Relaxed structures: P63/mmc K3P(0001) on F-43m ZnS(110)

4 cells of K3P(0001) on 5 of ZnS(110), with [11-20] along [001]; the film is strained by −2.9% and −4.8% in the plane and +1.8% along its normal. The learned potential PET-MAD placed the film on the substrate, for up to three pairs of terminations. DFT then relaxed up to 6 Å on each side of the interface, with the rest of the substrate held and the rest of the film rigid, and the same atoms of each slab alone.

The interface (60 K, 20 P, 50 S and 50 Zn atoms), relaxed in r2SCAN+rVV10:
180
Lattice="0 5.3705 0 -18.9875 0 0 0 0 57.6" pbc="T T F"
S -15.192 4.121 6.848
S -11.394 4.121 6.848
S -7.597 4.121 6.848
S -3.799 4.121 6.848
S -0.002 4.121 6.848
Zn -17.092 3.067 7.413
Zn -13.294 3.067 7.413
Zn -9.497 3.067 7.413
Zn -5.699 3.067 7.413
Zn -1.902 3.067 7.413
Zn -15.188 5.366 8.789
Zn -11.391 5.366 8.789
Zn -7.593 5.366 8.789
Zn -3.796 5.366 8.789
Zn 0.002 5.366 8.789
S -17.088 1.343 8.89
S -13.29 1.343 8.89
S -9.493 1.343 8.89
S -5.695 1.343 8.89
S -1.898 1.343 8.89
S -15.189 4.047 10.747
S -11.391 4.047 10.747
S -7.594 4.047 10.747
S -3.796 4.047 10.747
S 0.001 4.047 10.747
Zn -17.087 2.696 10.796
Zn -13.29 2.696 10.796
Zn -9.493 2.696 10.796
Zn -5.695 2.696 10.796
Zn -1.898 2.696 10.796
Zn -15.19 0 12.667
Zn -11.393 0 12.667
Zn -7.595 0 12.667
Zn -3.797 0 12.667
Zn 0 0 12.667
S -17.089 1.343 12.667
S -13.291 1.343 12.667
S -9.494 1.343 12.667
S -5.696 1.343 12.667
S -1.899 1.343 12.667
Zn -17.089 2.685 14.566
Zn -13.291 2.685 14.566
Zn -9.494 2.685 14.566
Zn -5.696 2.685 14.566
Zn -1.899 2.685 14.566
S -15.19 4.028 14.566
S -11.393 4.028 14.566
S -7.595 4.028 14.566
S -3.797 4.028 14.566
S 0 4.028 14.566
Zn -15.19 0 16.464
Zn -11.393 0 16.464
Zn -7.595 0 16.464
Zn -3.797 0 16.464
Zn 0 0 16.464
S -17.089 1.343 16.464
S -13.291 1.343 16.464
S -9.494 1.343 16.464
S -5.696 1.343 16.464
S -1.899 1.343 16.464
Zn -17.089 2.685 18.363
Zn -13.291 2.685 18.363
Zn -9.494 2.685 18.363
Zn -5.696 2.685 18.363
Zn -1.899 2.685 18.363
S -15.19 4.028 18.363
S -11.393 4.028 18.363
S -7.595 4.028 18.363
S -3.797 4.028 18.363
S 0 4.028 18.363
Zn -18.976 0.006 20.243
Zn -15.198 0.018 20.24
Zn -11.392 0.011 20.237
Zn -7.593 0.012 20.229
Zn -3.799 0.028 20.213
S -17.092 1.374 20.305
S -13.292 1.361 20.279
S -9.491 1.358 20.283
S -5.699 1.367 20.292
S -1.89 1.359 20.281
S -7.591 4.022 22.142
S -3.798 4.024 22.11
Zn -13.302 2.712 22.196
Zn -9.484 2.663 22.232
Zn -5.695 2.683 22.247
Zn -1.897 2.689 22.212
S -15.203 4.048 22.162
S -11.376 4.029 22.156
S 0.001 4.043 22.184
Zn -17.081 2.681 22.267
Zn -7.556 0.335 23.648
Zn -3.813 0.35 23.579
Zn -11.391 0.353 23.67
Zn -0.008 0.381 23.692
Zn -15.199 0.288 23.771
S -13.293 1.459 24.137
S -9.461 1.415 24.205
S -5.682 1.44 24.216
S -1.933 1.46 24.188
S -17.094 1.453 24.256
K -0.159 3.392 26.471
K -9.661 3.63 26.655
K -3.772 1.234 26.975
K -13.271 1.085 27.174
K -16.696 0.992 27.735
K -7.187 1.043 27.719
P -0.839 1.01 28.596
P -10.33 1.006 28.66
P -15.019 3.716 28.706
P -5.539 3.744 28.673
K -2.42 3.742 29.215
K -11.913 3.711 29.329
K -18.056 3.717 30.038
K -8.54 3.723 30.103
K -4.406 1.033 30.297
K -13.941 1.022 30.363
K -10.427 1.027 31.998
K -0.933 1.027 31.998
K -15.174 3.712 31.998
K -5.68 3.712 31.998
K -16.762 1.029 33.691
P -13.613 1.03 33.693
K -7.268 1.029 33.691
P -4.119 1.03 33.693
P -18.36 3.716 33.693
K -12.015 3.715 33.691
P -8.866 3.716 33.693
K -2.522 3.715 33.691
K -10.429 1.029 35.388
K -0.935 1.029 35.388
K -15.175 3.715 35.388
K -5.682 3.715 35.388
K -13.586 1.029 37.067
K -4.092 1.029 37.067
K -18.333 3.715 37.067
K -8.839 3.715 37.067
K -16.745 1.029 38.762
P -10.399 1.03 38.766
K -7.252 1.029 38.762
P -0.905 1.03 38.766
P -15.146 3.715 38.766
K -11.998 3.714 38.762
P -5.652 3.715 38.766
K -2.505 3.714 38.762
K -13.586 1.029 40.46
K -4.092 1.029 40.46
K -18.332 3.714 40.46
K -8.839 3.714 40.46
K -10.427 1.027 42.141
K -0.933 1.027 42.141
K -15.174 3.712 42.141
K -5.68 3.712 42.141
K -16.762 1.029 43.835
P -13.613 1.03 43.836
K -7.268 1.029 43.835
P -4.119 1.03 43.836
P -18.36 3.716 43.836
K -12.015 3.715 43.835
P -8.866 3.716 43.836
K -2.522 3.715 43.835
K -10.429 1.029 45.531
K -0.935 1.029 45.531
K -15.175 3.715 45.531
K -5.682 3.715 45.531
K -13.577 1.028 47.233
K -4.083 1.028 47.233
K -18.324 3.714 47.233
K -8.83 3.714 47.233
P -10.383 1.024 48.917
P -0.89 1.024 48.917
P -15.13 3.709 48.917
P -5.637 3.709 48.917
K -16.727 1.027 48.952
K -7.233 1.027 48.952
K -11.98 3.713 48.952
K -2.486 3.713 48.952
K -13.596 1.027 50.735
K -4.102 1.027 50.735
K -18.342 3.712 50.735
K -8.849 3.712 50.735

The strained slab of P63/mmc K3P(0001) alone (60 K and 20 P atoms), relaxed in r2SCAN+rVV10:
80
Lattice="0 5.3705 0 -18.9875 0 0 0 0 38.4" pbc="T T F"
K -9.567 3.691 7.239
K -0.068 3.697 7.242
K -13.316 1.007 7.442
K -3.822 1.026 7.442
K -16.728 1.006 8.428
K -7.235 1.003 8.426
P -10.406 1.005 9.061
P -0.912 1.011 9.063
P -15.081 3.69 9.146
P -5.587 3.69 9.145
K -11.978 3.69 9.778
K -2.485 3.697 9.773
K -18.082 3.689 10.646
K -8.588 3.689 10.643
K -13.899 1.004 10.775
K -4.404 1.004 10.776
K -10.425 1.003 12.466
K -0.931 1.003 12.466
K -15.172 3.689 12.466
K -5.678 3.689 12.466
K -16.76 1.006 14.16
P -13.611 1.007 14.161
K -7.267 1.006 14.16
P -4.118 1.007 14.161
P -18.358 3.692 14.161
K -12.014 3.691 14.16
P -8.864 3.692 14.161
K -2.52 3.691 14.16
K -10.427 1.006 15.856
K -0.933 1.006 15.856
K -15.174 3.691 15.856
K -5.68 3.691 15.856
K -13.584 1.006 17.535
K -4.09 1.006 17.535
K -18.331 3.691 17.535
K -8.837 3.691 17.535
K -16.744 1.006 19.231
P -10.397 1.006 19.234
K -7.25 1.006 19.231
P -0.903 1.006 19.234
P -15.144 3.691 19.234
K -11.997 3.691 19.231
P -5.65 3.691 19.234
K -2.503 3.691 19.231
K -13.584 1.005 20.928
K -4.09 1.005 20.928
K -18.331 3.69 20.928
K -8.837 3.69 20.928
K -10.425 1.003 22.61
K -0.931 1.003 22.61
K -15.172 3.689 22.61
K -5.678 3.689 22.61
K -16.76 1.006 24.303
P -13.611 1.007 24.305
K -7.267 1.006 24.303
P -4.118 1.007 24.305
P -18.358 3.692 24.305
K -12.014 3.691 24.303
P -8.864 3.692 24.305
K -2.52 3.691 24.303
K -10.427 1.006 25.999
K -0.933 1.006 25.999
K -15.174 3.691 25.999
K -5.68 3.691 25.999
K -13.575 1.005 27.701
K -4.082 1.005 27.701
K -18.322 3.69 27.701
K -8.828 3.69 27.701
K -16.725 1.004 29.42
P -10.382 1 29.385
K -7.232 1.004 29.42
P -0.888 1 29.385
P -15.129 3.686 29.385
K -11.979 3.689 29.42
P -5.635 3.686 29.385
K -2.485 3.689 29.42
K -13.594 1.004 31.203
K -4.1 1.004 31.203
K -18.341 3.689 31.203
K -8.847 3.689 31.203
